Relaxed structures: Im-3m Na(100) on R-3m KNdTe2(10-14)

5 cells of Na(100) on 2 of KNdTe2(10-14), with [012] along [1-210]; the film is strained by +3.7% and −1.7% in the plane and −1.1% along its normal. The learned potential PET-MAD placed the film on the substrate, for up to three pairs of terminations. DFT then relaxed up to 6 Å on each side of the interface, with the rest of the substrate held and the rest of the film rigid, and the same atoms of each slab alone.

The interface (K14Na30Nd14Te28), relaxed in r2SCAN+rVV10:
86
Lattice="9.1912 0 0 0 9.6962 0 0 0 48" pbc="T T F"
Te 2.303 8.787 7.177
Te 6.899 8.787 7.177
K 0.006 6.153 7.346
K 4.601 6.153 7.346
Te 2.299 3.461 7.504
Te 6.895 3.461 7.504
Nd 0.003 1.187 7.588
Nd 4.599 1.187 7.588
Te 4.595 1.319 10.718
Te 9.19 1.319 10.718
Nd 2.298 3.588 10.739
Nd 6.893 3.588 10.739
K 2.298 8.402 10.73
K 6.894 8.402 10.73
Te 4.591 5.808 10.871
Te 9.187 5.808 10.871
Te 2.298 3.623 13.995
Te 6.893 3.623 13.995
K 0 0.984 14.136
K 4.596 0.984 14.136
Nd 0 5.832 14.136
Nd 4.596 5.832 14.136
Te 2.298 8.041 14.277
Te 6.893 8.041 14.277
Te 0 5.801 17.326
Te 4.596 5.801 17.326
K 2.298 3.162 17.467
K 6.893 3.162 17.467
Nd 2.298 8.01 17.467
Nd 6.893 8.01 17.467
Te 0 0.523 17.608
Te 4.596 0.523 17.608
Te 2.298 7.979 20.657
Te 6.893 7.979 20.657
Nd 0 0.492 20.798
Nd 4.596 0.492 20.798
K 0 5.34 20.798
K 4.596 5.34 20.798
Te 2.298 2.701 20.939
Te 6.893 2.701 20.939
Te 4.593 0.494 24.02
Te 9.189 0.497 24.02
Nd 2.297 2.684 24.121
Nd 6.889 2.693 24.084
K 6.893 7.581 24.141
Te 0.008 4.934 24.194
Te 4.581 4.939 24.213
K 2.293 7.586 24.169
Nd 9.168 4.965 27.244
Te 6.883 2.752 27.297
Nd 4.582 4.943 27.272
K 4.647 0.058 27.406
K 0.011 0.168 27.406
Te 2.301 2.752 27.458
Te 6.899 7.097 27.791
Te 2.279 7.039 28.023
Na 6.991 3.017 30.347
Na 8.885 7.856 30.326
Na 1.908 4.732 30.438
Na 3.072 1.329 30.478
Na 5.187 6.9 30.499
Na 6.106 0.072 32.507
Na 0.393 1.776 32.586
Na 2.448 7.818 32.626
Na 4.457 3.899 32.683
Na 8.005 5.512 32.692
Na 3.335 0.978 34.626
Na 1.582 4.746 34.629
Na 5.228 6.795 34.642
Na 8.817 8.573 34.62
Na 7.029 2.794 34.812
Na 0.602 1.866 36.74
Na 4.278 3.806 36.74
Na 7.955 5.745 36.74
Na 2.44 7.684 36.74
Na 6.117 9.623 36.74
Na 3.359 0.898 38.774
Na 7.036 2.837 38.774
Na 1.521 4.776 38.774
Na 5.197 6.716 38.774
Na 8.874 8.655 38.774
Na 0.603 1.865 40.898
Na 4.279 3.804 40.898
Na 7.956 5.744 40.898
Na 2.441 7.683 40.898
Na 6.118 9.622 40.898

The strained slab of Im-3m Na(100) alone (Na30), relaxed in r2SCAN+rVV10:
30
Lattice="9.1912 0 0 0 9.6962 0 0 0 24" pbc="T T F"
Na 3.347 0.893 6.83
Na 7.029 2.816 6.826
Na 1.512 4.768 6.81
Na 5.208 6.714 6.813
Na 8.876 8.667 6.831
Na 4.272 3.805 8.938
Na 7.95 5.738 8.94
Na 2.436 7.671 8.936
Na 6.104 9.622 8.947
Na 0.598 1.874 8.95
Na 3.347 0.889 10.974
Na 7.025 2.831 10.973
Na 1.516 4.774 10.979
Na 5.194 6.714 10.979
Na 8.868 8.651 10.972
Na 0.594 1.864 13.032
Na 4.271 3.803 13.032
Na 7.947 5.742 13.032
Na 2.433 7.682 13.032
Na 6.109 9.621 13.032
Na 3.352 0.895 15.066
Na 7.028 2.835 15.066
Na 1.514 4.774 15.066
Na 5.19 6.713 15.066
Na 8.867 8.652 15.066
Na 0.596 1.863 17.19
Na 4.272 3.802 17.19
Na 7.949 5.741 17.19
Na 2.434 7.681 17.19
Na 6.11 9.62 17.19
